Relaxed structures from a DFT study of Zn on Ga's site at the Ga core of the 90° Shockley partial in GaAs (F-43m)

They can include metastable forms and reference structures, such as a clean host or a free molecule. Learned potentials proposed many of the starting structures, and made any amorphous part.

The defect in the dipole's cell (As288Ga287Zn, charge -1), relaxed in r2SCAN:
576
Lattice="19.6274 -19.6999 0.0151 21.968 19.6999 -0.0305 0 0 16.0337" pbc="T T T"
Ga 22.727 -16 0.01
As 15.681 -13.527 0.01
As 22.626 -13.542 0.007
Ga 18.004 -12.706 0.011
As 10.982 -10.247 0.022
As 17.97 -10.248 0.009
Ga 20.29 -9.431 0.005
As 20.322 -6.974 0.008
As 27.202 -6.993 0
Ga 22.638 -6.154 0.002
Ga 29.503 -6.202 0.019
Ga 8.592 -6.117 0.018
As 8.49 -3.663 0.01
As 15.82 -3.677 0.015
As 22.761 -3.694 0.002
As 29.561 -3.744 0.013
Ga 3.808 -2.868 0.014
Ga 25.079 -2.866 -0.006
As 18.529 -0.431 0.009
Ga 1.107 0.414 0.021
As 35.445 2.831 0.004
As 21.141 2.866 -0.003
Ga 23.467 3.704 -0.006
Ga 37.758 3.716 -0.012
Ga 16.642 3.75 0.001
As 30.601 6.108 0.031
As 16.712 6.187 0.005
As 23.58 6.16 -0.002
Ga 19.003 6.991 -0.002
Ga 25.908 6.975 0.002
Ga 32.939 6.967 -0.001
As 12.133 9.407 -0.013
As 19.022 9.438 0.003
As 25.944 9.435 -0.002
Ga 14.428 10.202 0.026
Ga 21.318 10.265 -0.006
Ga 28.269 10.26 0.01
As 21.278 12.72 -0.009
As 28.241 12.723 -0.007
Ga 16.685 13.464 -0.009
Ga 23.581 13.544 -0.012
As 23.469 15.999 -0.022
Ga 18.846 16.8 -0.02
As 3.447 -0.417 0.077
Ga 7.923 0.388 0.058
Ga 30.584 3.623 0.085
As 14.402 12.643 0.068
Ga 31.87 -3.014 0.215
Ga 13.93 0.616 0.301
As 32.427 -0.625 0.724
Ga 11.669 0.591 1.302
As 34.721 -0.613 1.742
As 12.238 -3.57 1.839
Ga 12.16 -6.024 1.936
As 28.789 -0.474 1.949
Ga 24.319 0.422 1.933
As 10.976 2.917 1.896
Ga 8.708 7.004 1.945
As 16.983 -16.814 2.011
Ga 19.29 -15.984 2.015
As 19.173 -13.533 2.011
As 26.049 -13.512 1.987
Ga 14.474 -12.733 2.015
Ga 21.48 -12.715 2.009
As 14.468 -10.254 2.008
As 21.441 -10.261 2.006
As 28.307 -10.263 1.988
Ga 30.615 -9.512 2.001
Ga 9.81 -9.387 2.029
Ga 16.803 -9.416 2.013
Ga 23.742 -9.435 2.006
As 30.605 -7.083 2.008
As 16.833 -6.953 2.019
As 23.769 -6.983 2.005
As 9.821 -6.905 2.016
Ga 26.072 -6.177 2.001
Ga 19.168 -6.145 2.012
As 5.02 -3.671 2.026
As 19.293 -3.687 2.017
As 26.166 -3.719 1.998
Ga 35.103 -3.033 2.008
Ga 21.627 -2.863 2.001
Ga 28.467 -2.932 2.013
Zn 14.655 -2.821 1.977
As 21.968 -0.413 1.984
Ga 17.479 0.427 2.032
Ga 39.272 0.434 1.971
As 4.241 2.867 1.998
As 17.726 2.879 2.004
As 24.634 2.87 1.987
Ga 34.155 3.581 2.008
Ga 6.498 3.746 1.96
Ga 20.021 3.703 2.004
Ga 27.004 3.669 1.998
Ga 13.216 3.814 1.972
As 27.085 6.137 2.001
As 34.102 6.08 1.994
As 13.271 6.235 2.001
As 20.131 6.158 2.003
Ga 29.432 6.944 2.041
Ga 15.574 6.981 2.01
Ga 22.435 6.989 2.003
As 15.58 9.419 2.026
As 22.471 9.447 2.002
As 29.457 9.428 2.014
Ga 17.868 10.24 2.008
Ga 24.785 10.272 2.001
As 17.829 12.688 2.007
As 24.758 12.732 1.996
Ga 20.113 13.524 1.997
Ga 27.077 13.569 2.001
As 20.001 15.978 1.984
Ga 22.281 16.816 1.98
As 21.956 19.273 1.985
Ga 32.888 -6.303 2.115
Ga 7.346 -2.801 2.063
As 15.238 -0.427 2.057
Ga 4.654 0.418 2.064
As 31.707 2.775 2.138
As 32.852 -3.871 2.239
As 7.034 -0.344 2.201
Ga 31.032 0.4 2.453
As 11.777 -0.374 3.632
Ga 11.2 -2.769 3.887
As 38.073 -0.428 3.914
Ga 27.643 0.405 3.904
Ga 35.691 0.419 3.879
Ga 9.866 3.792 3.92
As 9.849 6.227 3.942
As 20.442 -16.825 4.017
Ga 22.736 -15.998 4.02
As 15.678 -13.539 4.014
As 22.622 -13.547 4.013
Ga 18.003 -12.714 4.013
Ga 24.914 -12.727 4.006
As 10.983 -10.256 4.024
As 17.972 -10.258 4.01
As 24.867 -10.28 4.007
Ga 27.162 -9.482 3.997
Ga 13.307 -9.368 4.001
Ga 20.291 -9.439 4.011
As 20.326 -6.983 4.008
As 27.159 -7.048 4.005
As 13.328 -6.885 3.972
Ga 29.466 -6.335 4.011
Ga 22.637 -6.155 4.007
Ga 15.69 -6.074 4.033
Ga 8.672 -6 4.024
As 29.46 -3.919 4
As 36.233 -3.767 4.031
As 22.758 -3.7 4
As 15.767 -3.629 4.013
As 8.694 -3.495 4.034
Ga 3.782 -2.88 4.019
Ga 18.13 -2.86 4.025
Ga 25.07 -2.878 3.997
As 3.444 -0.424 4.016
As 25.345 -0.424 3.973
Ga 1.128 0.42 3.994
Ga 14.088 0.391 4.016
Ga 20.861 0.412 4.023
As 28.147 2.829 4.025
As 14.288 2.874 3.962
As 21.154 2.867 4.003
As 35.416 2.861 3.995
As 7.58 2.991 3.988
Ga 16.581 3.684 4
Ga 23.482 3.7 3.996
Ga 37.755 3.704 3.977
As 16.682 6.14 4.013
As 23.594 6.163 4.001
Ga 12.138 7.014 4.003
Ga 18.98 6.961 4.006
Ga 25.923 6.987 4.002
Ga 32.941 6.954 4.008
As 12.128 9.442 4.01
As 19.01 9.414 4.008
As 25.967 9.457 4.001
Ga 14.437 10.192 4.038
Ga 21.306 10.251 4.006
Ga 28.298 10.302 4.01
As 21.268 12.707 4.001
As 28.303 12.784 4
Ga 16.685 13.482 4.019
Ga 23.57 13.532 3.997
As 23.451 15.986 3.987
Ga 18.848 16.82 3.98
As 18.521 -0.411 4.067
Ga 30.568 3.615 4.132
As 30.596 6.101 4.073
As 14.42 12.623 4.079
Ga 31.668 -3.042 4.242
Ga 8.081 0.599 4.286
As 31.153 -0.638 4.77
Ga 10.328 0.586 5.316
As 28.851 -0.622 5.763
As 34.775 -0.477 5.927
Ga 39.25 0.422 5.928
As 10.944 2.916 5.904
As 16.96 -16.823 6.015
Ga 19.275 -15.996 6.019
As 19.163 -13.542 6.02
As 26.047 -13.509 6.024
Ga 14.51 -12.694 6.017
Ga 21.473 -12.725 6.019
As 21.433 -10.27 6.017
As 28.31 -10.264 6.002
As 14.486 -10.229 6.002
Ga 30.609 -9.486 6.03
Ga 9.819 -9.386 6.028
Ga 16.821 -9.424 6.017
Ga 23.735 -9.447 6.009
As 30.602 -7.055 6.039
As 16.859 -6.971 6.011
As 23.756 -6.997 6.012
As 9.83 -6.898 6.026
Ga 19.188 -6.151 6.015
Ga 26.059 -6.206 6.01
Ga 12.182 -6.045 5.998
As 26.127 -3.759 6.01
As 4.993 -3.701 6.016
As 19.322 -3.696 6.007
As 12.238 -3.561 5.996
Ga 28.424 -3.026 5.985
Ga 21.651 -2.868 6.01
Ga 35.076 -2.942 6.018
Ga 7.302 -2.819 6.009
Ga 14.67 -2.796 6.042
As 21.988 -0.419 6.017
Ga 24.303 0.436 5.998
As 4.237 2.873 6.012
As 17.696 2.861 6.01
As 24.62 2.882 6.009
Ga 6.505 3.749 6.017
Ga 13.233 3.713 5.97
Ga 20.01 3.683 6.003
Ga 26.974 3.699 6.002
Ga 34.235 3.696 6.038
As 20.122 6.145 6.01
As 13.257 6.164 5.993
As 27.077 6.16 6.014
As 34.156 6.157 6.01
Ga 8.713 6.995 5.962
Ga 15.554 6.957 6.018
Ga 22.431 6.974 6.005
Ga 29.42 6.977 6.049
As 15.573 9.4 6.04
As 22.466 9.433 6.007
As 29.457 9.452 6.022
Ga 17.866 10.22 6.013
Ga 24.781 10.256 6.005
As 17.836 12.667 6.011
As 24.747 12.715 6
Ga 20.113 13.529 6.003
Ga 27.064 13.545 5.997
As 20.001 15.988 5.99
Ga 22.285 16.826 5.99
As 21.974 19.285 5.964
Ga 32.896 -6.291 6.093
As 6.753 -0.406 6.091
Ga 4.475 0.41 6.054
Ga 17.324 0.411 6.064
As 32.865 -3.857 6.172
As 14.934 -0.337 6.188
As 31.908 2.827 6.152
Ga 32.549 0.445 6.459
As 10.203 -0.391 7.631
Ga 10.822 -2.781 7.901
As 25.507 -0.422 7.939
Ga 27.897 0.418 7.898
Ga 35.928 0.395 7.883
Ga 9.878 3.762 7.924
As 20.434 -16.827 8.026
Ga 22.727 -16 8.026
As 15.682 -13.529 8.025
As 22.627 -13.543 8.023
Ga 18.006 -12.711 8.028
Ga 24.91 -12.684 8.016
As 17.974 -10.254 8.025
As 10.982 -10.247 8.037
As 24.881 -10.24 8.015
Ga 13.319 -9.409 8.012
Ga 20.293 -9.436 8.023
Ga 27.184 -9.442 8.005
As 20.329 -6.978 8.023
As 27.202 -6.993 8.016
As 13.358 -6.94 7.986
Ga 22.644 -6.156 8.02
Ga 29.504 -6.202 8.035
Ga 8.599 -6.115 8.031
Ga 15.712 -6.139 8.016
As 36.224 -3.793 8.005
As 8.504 -3.659 8.031
As 15.835 -3.685 8.018
As 22.768 -3.695 8.018
As 29.561 -3.744 8.028
Ga 3.807 -2.868 8.032
Ga 18.194 -2.874 8.016
Ga 25.084 -2.865 8.01
As 18.535 -0.426 8.016
As 38.224 -0.435 7.965
Ga 1.107 0.414 8.037
Ga 20.852 0.416 8
As 35.446 2.83 8.02
As 7.633 2.873 7.998
As 21.141 2.868 8.013
As 28.185 2.858 7.983
As 14.359 2.997 8.007
Ga 16.642 3.745 8.014
Ga 23.469 3.705 8.011
Ga 37.758 3.715 8.004
As 30.602 6.109 8.047
As 9.843 6.198 7.962
As 16.71 6.182 8.023
As 23.581 6.161 8.015
Ga 12.139 6.977 7.994
Ga 19.002 6.988 8.015
Ga 25.91 6.977 8.019
Ga 32.94 6.966 8.016
As 12.132 9.409 8.005
As 19.021 9.436 8.02
As 25.946 9.437 8.016
Ga 14.427 10.203 8.043
Ga 21.317 10.263 8.011
Ga 28.272 10.263 8.027
As 21.277 12.719 8.008
As 28.246 12.726 8.011
Ga 16.684 13.464 8.008
Ga 23.58 13.543 8.005
As 23.468 15.998 7.996
Ga 18.845 16.8 7.997
As 3.447 -0.417 8.093
Ga 7.914 0.39 8.072
Ga 30.585 3.624 8.102
As 14.401 12.644 8.086
Ga 31.87 -3.014 8.232
Ga 13.896 0.609 8.274
As 32.427 -0.624 8.74
Ga 11.652 0.598 9.316
As 34.721 -0.614 9.759
As 12.243 -3.568 9.866
Ga 24.325 0.424 9.949
As 10.974 2.922 9.911
As 16.983 -16.814 10.028
Ga 19.291 -15.987 10.032
As 19.174 -13.537 10.028
As 26.048 -13.511 10.005
Ga 14.475 -12.739 10.032
Ga 21.481 -12.718 10.026
As 14.469 -10.259 10.025
As 21.443 -10.264 10.023
As 28.307 -10.263 10.006
Ga 30.614 -9.51 10.018
Ga 9.82 -9.383 10.046
Ga 16.807 -9.433 10.03
Ga 23.745 -9.437 10.023
As 30.604 -7.082 10.025
As 16.845 -6.968 10.035
As 23.773 -6.985 10.022
As 9.831 -6.894 10.033
Ga 19.182 -6.155 10.028
Ga 26.075 -6.177 10.018
Ga 12.186 -6.048 9.958
As 5.023 -3.67 10.043
As 19.311 -3.694 10.033
As 26.169 -3.72 10.015
Ga 35.102 -3.033 10.025
Ga 21.645 -2.862 10.018
Ga 28.47 -2.932 10.03
Ga 14.692 -2.814 9.995
As 28.791 -0.474 9.966
As 21.973 -0.412 10.001
Ga 17.502 0.404 10.048
Ga 39.271 0.433 9.988
As 4.241 2.868 10.015
As 17.716 2.865 10.021
As 24.636 2.872 10.004
Ga 34.155 3.58 10.025
Ga 6.497 3.747 9.977
Ga 20.017 3.694 10.021
Ga 27.007 3.671 10.015
Ga 13.216 3.812 9.987
As 27.088 6.141 10.018
As 34.102 6.079 10.011
As 13.27 6.234 10.018
As 20.127 6.151 10.02
Ga 8.707 7.003 9.962
Ga 15.574 6.979 10.027
Ga 22.433 6.986 10.02
As 15.579 9.417 10.043
As 22.47 9.444 10.018
As 29.464 9.435 10.031
Ga 17.868 10.238 10.025
Ga 24.785 10.271 10.018
As 17.828 12.687 10.024
As 24.759 12.732 10.012
Ga 20.112 13.523 10.013
Ga 27.079 13.569 10.018
As 19.999 15.977 10.001
Ga 22.279 16.816 9.997
As 21.955 19.273 10.001
Ga 32.888 -6.302 10.132
Ga 7.35 -2.797 10.08
As 15.21 -0.4 10.076
Ga 4.652 0.418 10.081
Ga 29.436 6.949 10.058
As 7.034 -0.342 10.218
As 31.708 2.775 10.155
As 32.852 -3.871 10.256
Ga 31.034 0.4 10.471
As 11.762 -0.367 11.649
Ga 11.206 -2.758 11.937
As 38.073 -0.428 11.931
Ga 27.645 0.406 11.921
Ga 35.691 0.418 11.896
Ga 9.864 3.791 11.942
As 20.442 -16.826 12.035
Ga 22.736 -15.998 12.038
As 15.678 -13.541 12.031
As 22.622 -13.548 12.031
Ga 18.004 -12.72 12.03
Ga 24.914 -12.727 12.024
As 10.983 -10.257 12.043
As 17.976 -10.265 12.028
As 24.868 -10.28 12.025
Ga 27.162 -9.483 12.015
Ga 13.309 -9.381 12.022
Ga 20.294 -9.443 12.027
As 20.332 -6.986 12.027
As 27.159 -7.048 12.023
As 13.327 -6.895 12.001
Ga 29.466 -6.335 12.029
Ga 22.643 -6.157 12.023
Ga 15.688 -6.108 12.038
Ga 8.677 -5.999 12.046
As 29.46 -3.919 12.019
As 36.233 -3.767 12.049
As 22.765 -3.701 12.019
As 15.78 -3.644 12.042
As 8.701 -3.494 12.048
Ga 3.781 -2.88 12.034
Ga 18.163 -2.855 12.035
Ga 25.075 -2.878 12.015
As 3.443 -0.424 12.034
As 25.348 -0.423 11.991
Ga 1.128 0.42 12.011
Ga 20.869 0.415 12.04
As 28.148 2.83 12.042
As 14.287 2.864 11.974
As 21.154 2.869 12.021
As 35.416 2.861 12.013
As 7.578 2.991 12.006
Ga 16.581 3.677 12.021
Ga 23.483 3.701 12.013
Ga 37.755 3.703 11.995
As 16.681 6.135 12.029
As 9.849 6.225 11.959
As 23.595 6.163 12.018
Ga 12.138 7.013 12.02
Ga 18.979 6.958 12.023
Ga 25.924 6.989 12.019
Ga 32.942 6.952 12.025
As 12.128 9.442 12.026
As 19.009 9.412 12.024
As 25.969 9.458 12.018
Ga 21.305 10.249 12.022
Ga 28.301 10.304 12.027
As 21.268 12.705 12.017
As 28.306 12.786 12.016
Ga 16.684 13.482 12.036
Ga 23.569 13.532 12.013
As 23.45 15.986 12.002
Ga 18.847 16.82 11.997
As 18.524 -0.409 12.094
Ga 14.061 0.386 12.072
Ga 30.569 3.615 12.149
As 30.597 6.101 12.09
Ga 14.437 10.192 12.055
As 14.419 12.622 12.095
Ga 31.668 -3.042 12.26
Ga 8.079 0.6 12.306
As 31.154 -0.638 12.787
Ga 10.317 0.583 13.352
As 28.851 -0.622 13.78
As 34.775 -0.478 13.944
Ga 39.249 0.422 13.945
As 10.944 2.913 13.924
As 16.96 -16.823 14.033
Ga 19.275 -15.996 14.037
As 19.163 -13.542 14.039
As 26.047 -13.51 14.042
Ga 14.51 -12.695 14.035
Ga 21.473 -12.725 14.037
As 21.433 -10.27 14.036
As 28.31 -10.265 14.019
As 14.486 -10.231 14.023
Ga 30.61 -9.487 14.047
Ga 9.819 -9.386 14.048
Ga 16.821 -9.425 14.028
Ga 23.734 -9.447 14.027
As 16.859 -6.973 14.023
As 23.756 -6.997 14.031
As 9.831 -6.899 14.047
Ga 19.188 -6.151 14.028
Ga 26.059 -6.206 14.028
Ga 12.183 -6.045 14.03
As 26.127 -3.759 14.029
As 4.993 -3.701 14.029
As 19.322 -3.696 14.026
As 12.235 -3.563 14.031
Ga 28.424 -3.026 14.003
Ga 21.652 -2.868 14.024
Ga 35.076 -2.942 14.035
Ga 7.302 -2.817 14.029
As 21.987 -0.419 14.036
Ga 24.302 0.436 14.015
As 4.238 2.873 14.03
As 17.696 2.859 14.03
As 24.619 2.882 14.026
Ga 6.505 3.748 14.036
Ga 13.234 3.707 13.987
Ga 20.009 3.683 14.023
Ga 26.974 3.699 14.019
As 20.122 6.144 14.026
As 13.257 6.159 14.006
As 27.076 6.16 14.031
As 34.155 6.157 14.028
Ga 8.713 6.994 13.98
Ga 15.554 6.955 14.034
Ga 22.431 6.974 14.022
As 22.466 9.433 14.024
As 29.457 9.452 14.039
Ga 17.866 10.219 14.029
Ga 24.781 10.256 14.022
As 17.836 12.667 14.027
As 24.747 12.715 14.015
Ga 20.113 13.529 14.019
Ga 27.064 13.545 14.013
As 20.001 15.987 14.006
Ga 22.285 16.825 14.006
As 21.973 19.285 13.981
As 30.602 -7.056 14.056
Ga 32.896 -6.292 14.11
Ga 14.667 -2.801 14.091
As 6.753 -0.405 14.112
Ga 4.475 0.41 14.071
Ga 17.322 0.408 14.097
Ga 34.234 3.696 14.055
Ga 29.42 6.976 14.066
As 15.573 9.399 14.055
As 32.865 -3.857 14.19
As 14.934 -0.34 14.22
As 31.908 2.827 14.169
Ga 32.549 0.445 14.476
As 10.208 -0.405 15.658
Ga 27.894 0.417 15.915
Ga 35.928 0.395 15.9
Ga 9.881 3.76 15.947
As 20.433 -16.827 16.043
Ga 24.91 -12.684 16.033
As 24.88 -10.24 16.033
Ga 13.316 -9.399 16.031
Ga 27.184 -9.442 16.022
As 13.362 -6.933 16.012
Ga 15.716 -6.109 16.021
As 36.224 -3.794 16.022
Ga 18.159 -2.883 16.026
Ga 10.814 -2.804 15.959
As 25.504 -0.423 15.956
As 38.224 -0.435 15.982
Ga 20.841 0.414 16.017
As 7.635 2.871 16.016
As 28.184 2.857 16
As 14.361 3.003 16.022
As 9.844 6.197 15.979
Ga 12.141 6.974 16.01
